Relaxed surfaces of Au3Pd5InAg (C2/m)

Miller indices refer to the conventional cell with roughly a = 9.7 Å, b = 5.8 Å, c = 12.2 Å, beta = 108.5°. A slab's termination, or an adsorbate's site, needn't be the most stable one. Unless it was free, the lattice is the bulk crystal's, which may come from another functional.

A (001) slab (2 Ag, 6 Au, 2 In and 10 Pd atoms), relaxed in r2SCAN with the first 4 atoms held:
20
Lattice="5.6484 0 0 -2.649 4.9887 0 0 0 23.6556" pbc="T T F"
In 2.73 1.755 11.762
Ag -1.41 4.244 11.813
Pd -0.096 1.73 11.88
Pd 1.427 4.262 11.88
Au 2.814 0.014 7.202
Au 5.636 0.007 7.174
Au 1.493 2.498 7.158
Au 4.307 2.497 7.202
Pd 1.366 0.873 9.539
Pd 2.868 3.373 9.539
Pd 4.214 0.863 9.557
Au 0.07 3.354 9.582
Pd 2.383 0.288 14.097
Pd 3.863 2.749 14.097
In 5.208 0.265 14.225
Ag 1.044 2.768 14.179
Pd 0.92 1.134 16.418
Pd 3.736 1.15 16.39
Au -0.413 3.645 16.448
Pd 2.43 3.644 16.418

A (221) slab (10 Ag, 30 Au, 10 In and 50 Pd atoms), relaxed in r2SCAN:
100
Lattice="5.6484 0 0 -1.8975 24.8874 0 0 0 23.8746" pbc="T T F"
Ag 4.538 7.539 7.143
Au 0.043 0.046 7.245
Au 2.866 0.029 7.219
Au -0.933 12.456 7.238
Au 1.883 12.459 7.223
Ag -0.966 17.39 7.193
In 0.847 20.042 7.17
In 2.864 4.874 7.278
Pd 1.74 7.425 7.33
Au 0.457 9.936 7.267
Pd 3.256 9.994 7.319
Pd 3.669 19.983 7.265
Pd -0.481 22.442 7.297
Pd 2.353 22.453 7.321
Pd 1.456 2.489 7.434
Pd 4.291 2.482 7.394
Pd 0.046 4.97 7.45
Pd 0.481 14.922 7.36
Au 3.296 14.931 7.358
Pd 1.862 17.447 7.387
Pd 3.294 6.543 9.499
Pd -0.451 18.966 9.471
Ag 2.357 19.068 9.536
In 0.442 6.642 9.592
Pd 1.948 9.042 9.589
Pd 4.751 9.026 9.562
Au 0.56 11.546 9.622
Au 3.383 11.539 9.619
In 0.624 16.427 9.605
Pd 0.998 21.492 9.563
Au 3.847 21.48 9.583
Au -0.374 24.004 9.611
Au 2.448 24.015 9.636
Pd 0.128 1.589 9.704
Au 2.938 1.612 9.719
Ag 4.379 4.018 9.701
Pd 1.557 4.096 9.712
Pd -0.842 14.019 9.664
Pd 1.991 14.013 9.66
Pd 3.471 16.528 9.666
Pd 1.017 18.076 11.788
Pd -0.323 20.563 11.842
Pd 4.804 5.629 11.899
Ag 1.971 5.704 11.902
Pd 0.601 8.135 11.9
Au 3.448 8.106 11.868
Au -0.774 10.63 11.937
Au 2.051 10.63 11.937
In 3.849 18.186 11.864
Pd 2.476 20.584 11.876
Au -1.722 23.074 11.937
Au 1.102 23.074 11.937
Pd 1.625 0.676 11.998
Pd 4.425 0.697 12.032
In 0.252 3.075 12.01
Pd 3.501 13.125 11.974
Au 0.653 13.155 12.007
Pd -0.703 15.632 11.976
Ag 2.131 15.557 11.972
Pd 3.084 3.184 12.086
Pd 0.63 4.732 14.209
Pd 2.11 7.248 14.215
Pd 4.943 7.241 14.211
Ag -0.278 17.242 14.174
Pd 2.544 17.165 14.163
Au 1.164 19.648 14.155
Pd 3.973 19.672 14.171
Au -0.244 22.133 14.239
Ag 1.744 2.193 14.339
In 3.478 4.834 14.269
Au 0.718 9.721 14.256
Au 3.541 9.715 14.252
Pd -0.65 12.234 14.312
Pd 2.154 12.218 14.286
In 3.659 14.619 14.282
Au 2.578 22.143 14.263
Au -1.643 24.667 14.291
Pd 1.206 24.656 14.312
Pd 4.552 2.294 14.404
Pd 0.808 14.718 14.375
Pd 4.055 16.29 16.425
Pd 2.646 18.771 16.44
Pd 2.239 3.813 16.487
Au 0.805 6.329 16.517
Pd 3.62 6.338 16.515
Pd 2.361 13.836 16.545
Pd -0.19 18.778 16.48
Pd 0.432 1.277 16.61
Au -0.614 8.805 16.637
Pd 0.846 11.267 16.555
Au 3.644 11.325 16.608
In 1.237 16.386 16.596
Au -1.59 21.214 16.63
Pd -0.149 23.695 16.553
Pd 2.685 23.706 16.578
In 3.254 1.218 16.705
Ag 5.068 3.87 16.681
Au 2.219 8.801 16.651
Ag -0.437 13.721 16.731
Au 1.235 21.231 16.655

A (40-3) slab (10 Ag, 30 Au, 10 In and 50 Pd atoms), relaxed in r2SCAN:
100
Lattice="5.821 0 0 -2.9105 24.1184 0 0 0 23.9521" pbc="T T F"
Au 2.911 8.231 7.237
Au 1.453 10.68 7.247
Au 4.368 10.68 7.247
Ag 0.001 17.95 7.181
Au 2.911 22.738 7.218
Pd 1.42 5.83 7.338
Pd 4.403 5.83 7.338
Pd 0 8.256 7.289
In 2.911 17.945 7.268
Pd -1.465 20.311 7.349
Pd 1.465 20.311 7.349
Au 0 22.713 7.256
Pd 1.447 1.035 7.409
Pd 4.374 1.035 7.409
In 0.001 3.402 7.419
Ag 2.911 3.463 7.371
Pd 2.911 13.125 7.444
Au 0.001 13.172 7.384
Pd -1.467 15.567 7.49
Pd 1.469 15.566 7.489
In 0.001 6.596 9.563
Ag 2.911 6.565 9.568
Pd 1.451 8.94 9.589
Pd 4.371 8.94 9.59
Au 0 11.377 9.627
Au 2.911 11.372 9.635
Pd -1.425 18.544 9.58
Pd 1.427 18.545 9.58
Pd 0 20.987 9.629
Au 2.911 20.968 9.634
Au -1.457 23.42 9.639
Au 1.458 23.42 9.639
Pd 0 1.775 9.701
Au 2.911 1.798 9.69
Pd 1.444 4.202 9.732
Pd 4.379 4.202 9.732
Pd -1.457 13.814 9.734
Pd 1.459 13.813 9.735
In 0.001 16.152 9.753
Ag 2.911 16.206 9.776
Pd 1.478 7.173 11.896
Pd 4.342 7.173 11.897
Au 0 9.582 11.896
Pd 2.91 9.603 11.892
In 0 19.342 11.881
Ag 2.911 19.283 11.889
Au 0 0 11.976
Au 2.91 0 11.976
Pd 1.451 2.437 11.997
Pd 4.37 2.437 11.997
Au -1.455 12.059 11.976
Au 1.455 12.059 11.976
Pd -1.46 21.681 11.955
Pd 1.459 21.681 11.955
Ag 0 4.836 12.063
In 2.91 4.777 12.072
Pd 0 14.515 12.06
Au 2.911 14.537 12.056
Pd -1.431 16.946 12.055
Pd 1.432 16.945 12.056
Ag -0.001 7.913 14.176
In 2.909 7.966 14.199
Pd 1.452 10.305 14.217
Pd 4.367 10.305 14.218
Pd -1.468 19.916 14.221
Pd 1.466 19.916 14.22
Au 1.452 0.698 14.313
Au 4.368 0.698 14.313
Pd 2.91 3.132 14.323
Au 0 3.15 14.318
Au 0 12.746 14.317
Au 2.91 12.741 14.325
Au -0.001 22.321 14.262
Pd 2.91 22.344 14.251
Pd 1.484 5.574 14.372
Pd 4.336 5.574 14.372
Pd -1.46 15.179 14.363
Pd 1.46 15.179 14.363
In 2.91 17.522 14.389
Ag -0.001 17.553 14.385
Pd 1.442 8.552 16.463
Pd 4.378 8.552 16.462
Pd -0.001 10.993 16.508
In 2.91 20.716 16.533
Pd -1.464 23.084 16.543
Pd 1.463 23.084 16.543
Pd 1.445 3.807 16.603
Pd 4.375 3.808 16.603
Au 2.91 10.946 16.568
Pd -1.493 18.289 16.614
Pd 1.491 18.289 16.614
Ag -0.001 20.655 16.581
Au 0 1.38 16.734
Au 2.911 1.405 16.696
In -0.001 6.174 16.684
Au -1.458 13.438 16.705
Au 1.457 13.439 16.705
Au 0 15.887 16.715
Pd 2.91 15.863 16.664
Ag 2.91 6.168 16.771

A (110) slab (6 Ag, 18 Au, 6 In and 30 Pd atoms), relaxed in r2SCAN with the first 24 atoms held:
60
Lattice="5.6484 0 0 -2.2733 11.7686 0 0 0 28.5609" pbc="T T F"
Pd -0.847 6.423 11.533
Ag 1.965 6.493 11.527
In 0.27 3.936 12.114
Pd 3.095 4.048 12.159
Pd 1.631 1.592 12.6
Pd 4.441 1.599 12.607
Au -2.098 10.908 13.056
Au 0.726 10.908 13.056
Pd -0.715 8.449 13.505
Pd 2.094 8.456 13.512
Pd 0.631 6 13.953
In 3.456 6.112 13.998
Ag 1.761 3.555 14.585
Pd 4.572 3.625 14.579
Au 0.287 1.196 15.072
Pd 3.128 1.163 15.052
Au -0.598 10.478 15.513
Au 2.226 10.478 15.513
Au 0.79 7.991 15.954
Pd 3.597 8.025 15.974
Ag -0.684 5.633 16.441
Pd 2.153 5.563 16.447
In 3.269 3.076 17.028
Pd 0.446 3.188 17.073
In 2.893 4.668 7.262
Pd 0.077 4.766 7.384
Pd 1.48 2.373 7.793
Pd 4.314 2.354 7.759
Au -2.221 11.723 8.076
Au 0.602 11.707 8.059
Pd -0.869 9.331 8.632
Pd 1.98 9.327 8.657
In 0.467 6.991 8.932
Pd 3.298 6.854 8.964
Ag 4.385 4.408 9.712
Pd 1.565 4.504 9.694
Pd 0.138 2.007 10.17
Au 2.947 2.03 10.19
Au -0.752 11.329 10.589
Au 2.074 11.337 10.6
Au 3.454 8.83 11.049
Pd 0.605 8.858 11.047
Pd 1.782 0.743 17.512
Pd 4.624 0.769 17.533
Au 0.902 10.04 17.96
Au -1.923 10.054 17.962
Pd -0.523 7.608 18.401
Pd 2.318 7.607 18.396
Pd 3.671 5.098 18.849
In 0.882 5.248 18.874
Pd 1.912 2.726 19.489
Ag 4.742 2.647 19.706
Pd 0.454 0.25 19.913
Au 3.243 0.293 19.961
Au -0.426 9.644 20.496
Au 2.395 9.656 20.485
Au 3.806 7.233 20.825
Pd 1.006 7.256 20.817
Pd -0.379 4.918 21.158
Ag 2.457 4.802 21.316
